Relaxed structures: Pnma BiCuS2(001) on F-43m InP(100)

3 cells of BiCuS2(001) on 4 of InP(100), with [100] along [001]; the film is strained by +0.8% and −4.7% in the plane and +1.6% along its normal. The learned potential PET-MAD placed the film on the substrate, for up to three pairs of terminations. DFT then relaxed up to 6 Å on each side of the interface, with the rest of the substrate held and the rest of the film rigid, and the same atoms of each slab alone.

The interface (24 Bi, 24 Cu, 32 In, 32 P and 48 S atoms), relaxed in r2SCAN+rVV10:
160
Lattice="4.162 4.162 0 -8.3241 8.3241 0 0 0 67.2" pbc="T T F"
P 0.004 6.188 7.255
P -4.158 10.35 7.255
In -1.606 6.25 9.078
In 1.603 6.253 9.088
In -5.768 10.412 9.078
In -2.56 10.415 9.088
P -2.086 4.17 10.489
P 2.081 4.167 10.486
P -6.248 8.332 10.489
P -2.081 8.329 10.486
In -0.003 0.025 11.985
In -0.002 4.137 11.98
In -4.165 4.187 11.985
In -4.164 8.3 11.98
P 0 2.081 13.449
P -4.162 6.243 13.449
P 0 6.243 13.449
P -4.162 10.405 13.449
In -2.081 2.081 14.92
In 2.081 2.081 14.92
In -6.243 6.243 14.92
In -2.081 6.243 14.92
P -2.081 4.162 16.392
P 2.081 4.162 16.392
P -6.243 8.324 16.392
P -2.081 8.324 16.392
In 0 0 17.863
In -4.162 4.162 17.863
In 0 4.162 17.863
In -4.162 8.324 17.863
P 0 2.081 19.335
P -4.162 6.243 19.335
P 0 6.243 19.335
P -4.162 10.405 19.335
In -2.081 2.081 20.806
In 2.081 2.081 20.806
In -6.243 6.243 20.806
In -2.081 6.243 20.806
P -2.081 4.162 22.278
P 2.081 4.162 22.278
P -6.243 8.324 22.278
P -2.081 8.324 22.278
In 0 0 23.749
In -4.162 4.162 23.749
In 0 4.162 23.749
In -4.162 8.324 23.749
P 0 2.081 25.221
P -4.162 6.243 25.221
P 0 6.243 25.221
P -4.162 10.405 25.221
In -2.086 2.09 26.657
In -2.076 6.285 26.723
In -6.241 10.38 26.684
In -2.088 10.378 26.712
P -2.011 4.152 28.112
P 2.132 4.169 28.08
P -6.255 8.307 28.169
P -2.015 8.347 28.27
In -0.016 0.051 29.638
In 0.1 4.117 29.555
In -4.176 8.302 29.642
In -3.982 4.144 29.69
S -4.686 10.436 30.903
S -0.146 6.136 30.956
P -0.369 2.139 31.081
P -4.396 6.236 31.203
Cu -2.37 2.449 32.016
S -3.022 7.199 32.623
Cu -1.308 8.886 32.56
Cu -4.067 11.127 32.881
Bi 0.83 2.187 33.394
S -3.6 3.604 33.606
S 3.162 4.539 33.919
S -2.276 10.422 34.048
Bi -5.149 8.519 34.26
Bi -2.094 5.382 34.485
Bi -4.186 11.344 36.134
Bi 1.466 5.771 36.169
Bi -1.414 8.557 36.218
S -0.943 3.384 36.635
S -3.687 6.127 36.622
S -6.51 8.907 36.694
Cu 0.878 2.419 37.751
Cu -1.897 5.193 37.751
Cu -4.671 7.968 37.751
S 2.461 4.022 37.882
S -0.314 6.797 37.882
S -3.089 9.572 37.882
S 0.379 1.941 39.927
S -2.396 4.715 39.927
S -5.17 7.49 39.927
Cu 2.958 4.498 40.056
Cu 0.183 7.273 40.056
Cu -2.592 10.047 40.056
S 1.137 5.454 41.13
S -1.637 8.229 41.13
S -4.412 11.003 41.13
Bi -0.64 3.708 41.64
Bi -3.415 6.483 41.64
Bi -6.19 9.258 41.64
Bi 3.066 4.585 43.474
Bi 0.291 7.36 43.474
Bi -2.484 10.134 43.474
S 1.284 2.845 43.989
S -1.49 5.62 43.989
S -4.265 8.394 43.989
Cu -0.541 3.796 45.059
Cu -3.316 6.571 45.059
Cu -6.091 9.346 45.059
S -2.122 2.191 45.189
S -4.896 4.966 45.189
S -7.671 7.74 45.189
S -0.042 4.277 47.234
S -2.817 7.052 47.234
S -5.591 9.826 47.234
Cu 1.544 5.878 47.365
Cu -1.231 8.652 47.365
Cu -4.006 11.427 47.365
S 3.368 4.927 48.437
S 0.593 7.702 48.437
S -2.181 10.476 48.437
Bi 0.981 2.512 48.947
Bi -1.794 5.287 48.947
Bi -4.569 8.062 48.947
Bi 1.441 5.79 50.783
Bi -1.333 8.565 50.783
Bi -4.108 11.34 50.783
S -0.943 3.374 51.294
S -3.717 6.148 51.294
S -6.492 8.923 51.294
Cu 0.878 2.419 52.366
Cu -1.897 5.193 52.366
Cu -4.671 7.968 52.366
S 2.461 4.022 52.497
S -0.314 6.797 52.497
S -3.089 9.572 52.497
S 0.379 1.941 54.542
S -2.396 4.715 54.542
S -5.17 7.49 54.542
Cu 2.958 4.498 54.671
Cu 0.183 7.273 54.671
Cu -2.592 10.047 54.671
S 1.157 5.477 55.768
S -1.618 8.252 55.768
S -4.393 11.027 55.768
Bi -0.627 3.715 56.217
Bi -3.402 6.489 56.217
Bi -6.176 9.264 56.217
Bi 3.025 4.571 58.262
Bi 0.25 7.345 58.262
Bi -2.525 10.12 58.262
S 1.249 2.797 58.712
S -1.526 5.572 58.712
S -4.301 8.346 58.712
Cu -0.762 3.562 59.287
Cu -3.536 6.337 59.287
Cu -6.311 9.111 59.287
S 1.921 6.243 59.991
S -0.853 9.018 59.991
S -3.628 11.793 59.991

The strained slab of Pnma BiCuS2(001) alone (24 Bi, 24 Cu and 48 S atoms), relaxed in r2SCAN+rVV10:
96
Lattice="4.162 4.162 0 -8.3241 8.3241 0 0 0 40.96" pbc="T T F"
S -0.162 4.166 6.706
S -2.937 6.94 6.706
S -5.712 9.715 6.706
Cu 1.33 5.659 7.394
Cu -1.445 8.433 7.394
Cu -4.22 11.208 7.394
S 3.326 4.881 7.981
S 0.551 7.655 7.981
S -2.223 10.43 7.981
Bi 0.946 2.499 8.427
Bi -1.828 5.274 8.427
Bi -4.603 8.049 8.427
Bi 1.451 5.791 10.472
Bi -1.324 8.566 10.472
Bi -4.098 11.34 10.472
S -0.934 3.391 10.902
S -3.709 6.166 10.902
S -6.484 8.94 10.902
Cu 0.873 2.417 12.018
Cu -1.901 5.192 12.018
Cu -4.676 7.967 12.018
S 2.456 4.021 12.149
S -0.319 6.796 12.149
S -3.093 9.57 12.149
S 0.374 1.94 14.194
S -2.4 4.714 14.194
S -5.175 7.489 14.194
Cu 2.953 4.497 14.323
Cu 0.178 7.272 14.323
Cu -2.597 10.046 14.323
S 1.133 5.453 15.397
S -1.642 8.228 15.397
S -4.417 11.002 15.397
Bi -0.645 3.708 15.907
Bi -3.42 6.482 15.907
Bi -6.194 9.257 15.907
Bi 3.061 4.584 17.741
Bi 0.286 7.359 17.741
Bi -2.488 10.133 17.741
S 1.28 2.844 18.256
S -1.495 5.619 18.256
S -4.27 8.393 18.256
Cu -0.546 3.795 19.326
Cu -3.321 6.57 19.326
Cu -6.096 9.345 19.326
S -2.126 2.19 19.456
S -4.901 4.965 19.456
S -7.676 7.739 19.456
S -0.047 4.276 21.501
S -2.821 7.051 21.501
S -5.596 9.825 21.501
Cu 1.539 5.877 21.632
Cu -1.236 8.651 21.632
Cu -4.01 11.426 21.632
S 3.363 4.926 22.703
S 0.589 7.701 22.703
S -2.186 10.476 22.703
Bi 0.976 2.511 23.214
Bi -1.799 5.286 23.214
Bi -4.573 8.061 23.214
Bi 1.436 5.789 25.049
Bi -1.338 8.564 25.049
Bi -4.113 11.339 25.049
S -0.948 3.373 25.561
S -3.722 6.147 25.561
S -6.497 8.922 25.561
Cu 0.873 2.417 26.633
Cu -1.901 5.192 26.633
Cu -4.676 7.967 26.633
S 2.456 4.021 26.764
S -0.319 6.796 26.764
S -3.093 9.57 26.764
S 0.374 1.94 28.809
S -2.4 4.714 28.809
S -5.175 7.489 28.809
Cu 2.953 4.497 28.938
Cu 0.178 7.272 28.938
Cu -2.597 10.046 28.938
S 1.152 5.476 30.035
S -1.623 8.251 30.035
S -4.397 11.025 30.035
Bi -0.632 3.714 30.483
Bi -3.406 6.488 30.483
Bi -6.181 9.263 30.483
Bi 3.02 4.57 32.529
Bi 0.245 7.344 32.529
Bi -2.529 10.119 32.529
S 1.244 2.796 32.979
S -1.531 5.571 32.979
S -4.306 8.345 32.979
Cu -0.766 3.561 33.554
Cu -3.541 6.336 33.554
Cu -6.316 9.11 33.554
S 1.917 6.242 34.258
S -0.858 9.017 34.258
S -3.633 11.792 34.258

The interface (24 Bi, 24 Cu, 32 In, 32 P and 48 S atoms), relaxed in r2SCAN+rVV10:
160
Lattice="4.162 4.162 0 -8.3241 8.3241 0 0 0 64.8" pbc="T T F"
In -0.001 0.005 6.872
In -4.163 4.167 6.872
P 0.001 2.387 7.079
P 0.001 5.946 7.077
P -4.161 6.549 7.079
P -4.161 10.108 7.077
In -2.08 6.242 8.632
In 2.078 6.243 8.633
In -6.242 10.404 8.632
In -2.084 10.405 8.633
P -2.088 4.161 10.12
P 2.088 4.16 10.121
P -6.25 8.323 10.12
P -2.074 8.322 10.121
In 0 0 11.584
In -4.162 4.162 11.584
In 0 4.162 11.584
In -4.162 8.324 11.584
P 0 2.081 13.056
P -4.162 6.243 13.056
P 0 6.243 13.056
P -4.162 10.405 13.056
In -2.081 2.081 14.527
In 2.081 2.081 14.527
In -6.243 6.243 14.527
In -2.081 6.243 14.527
P -2.081 4.162 15.998
P 2.081 4.162 15.998
P -6.243 8.324 15.998
P -2.081 8.324 15.998
In 0 0 17.47
In -4.162 4.162 17.47
In 0 4.162 17.47
In -4.162 8.324 17.47
P 0 2.081 18.942
P -4.162 6.243 18.942
P 0 6.243 18.942
P -4.162 10.405 18.942
In -2.081 2.081 20.413
In 2.081 2.081 20.413
In -6.243 6.243 20.413
In -2.081 6.243 20.413
P -2.081 4.162 21.884
P 2.081 4.162 21.884
P -6.243 8.324 21.884
P -2.081 8.324 21.884
In 0 0 23.356
In -4.162 4.162 23.356
In 0 4.162 23.356
In -4.162 8.324 23.356
P -0.021 2.079 24.84
P -0.013 6.237 24.82
P -4.096 6.267 24.821
P -4.16 10.389 24.823
In -6.194 6.308 26.226
In 2.036 6.192 26.309
In -6.251 10.368 26.296
In -2.042 6.283 26.355
P -2.279 4.15 27.768
P 2.229 4.1 27.794
P -6.477 8.279 27.829
P -1.81 8.46 27.786
In -4.169 8.597 28.678
In -0.063 3.827 28.808
Cu 4.111 4.192 29.088
Cu -4.094 4.311 29.057
S -0.359 1.818 30.528
S -4.846 10.625 30.457
S 0.493 5.329 30.83
S -2.663 7.827 30.842
Cu -5.306 5.345 31.053
S -3.38 4.311 31.431
Bi 1.358 3.054 31.882
S -6.098 7.231 31.945
Bi -1.598 5.894 32.346
Bi -4.283 8.921 32.519
Bi -1.065 9.369 34.052
Bi -3.842 12.078 34.144
Bi 1.648 6.529 34.186
S -0.716 4.114 34.61
S -3.477 6.907 34.711
S -6.301 9.694 34.709
Cu 1.103 3.183 35.714
Cu -1.671 5.958 35.714
Cu -4.446 8.732 35.714
S 2.686 4.787 35.845
S -0.089 7.561 35.845
S -2.863 10.336 35.845
S 0.604 2.705 37.89
S -2.17 5.48 37.89
S -4.945 8.254 37.89
Cu -0.979 1.1 38.019
Cu -3.754 3.875 38.019
Cu -6.529 6.65 38.019
S 1.363 6.218 39.093
S -1.412 8.993 39.093
S -4.187 11.768 39.093
Bi -0.415 4.473 39.603
Bi -3.19 7.248 39.603
Bi -5.965 10.022 39.603
Bi -0.871 1.187 41.437
Bi -3.646 3.962 41.437
Bi -6.421 6.737 41.437
S 1.509 3.61 41.952
S -1.265 6.384 41.952
S -4.04 9.159 41.952
Cu -0.316 4.561 43.022
Cu -3.091 7.335 43.022
Cu -5.866 10.11 43.022
S -1.896 2.956 43.152
S -4.671 5.73 43.152
S -7.446 8.505 43.152
S 0.183 5.042 45.197
S -2.591 7.816 45.197
S -5.366 10.591 45.197
Cu -2.393 2.48 45.328
Cu -5.168 5.255 45.328
Cu -7.942 8.03 45.328
S -0.569 1.53 46.4
S -3.344 4.304 46.4
S -6.118 7.079 46.4
Bi 1.206 3.277 46.91
Bi -1.569 6.051 46.91
Bi -4.343 8.826 46.91
Bi 1.666 6.555 48.746
Bi -1.108 9.33 48.746
Bi -3.883 12.104 48.746
S -0.717 4.138 49.258
S -3.492 6.913 49.258
S -6.267 9.688 49.258
Cu 1.103 3.183 50.329
Cu -1.671 5.958 50.329
Cu -4.446 8.732 50.329
S 2.686 4.787 50.46
S -0.089 7.561 50.46
S -2.863 10.336 50.46
S 0.604 2.705 52.505
S -2.17 5.48 52.505
S -4.945 8.254 52.505
Cu -0.979 1.1 52.635
Cu -3.754 3.875 52.635
Cu -6.529 6.65 52.635
S 1.382 6.242 53.731
S -1.393 9.016 53.731
S -4.167 11.791 53.731
Bi -0.402 4.479 54.18
Bi -3.176 7.254 54.18
Bi -5.951 10.028 54.18
Bi -0.912 1.173 56.225
Bi -3.687 3.948 56.225
Bi -6.461 6.722 56.225
S 1.474 3.561 56.676
S -1.301 6.336 56.676
S -4.075 9.111 56.676
Cu -0.537 4.326 57.25
Cu -3.311 7.101 57.25
Cu -6.086 9.876 57.25
S -2.015 2.845 57.954
S -4.79 5.62 57.954
S -7.565 8.395 57.954
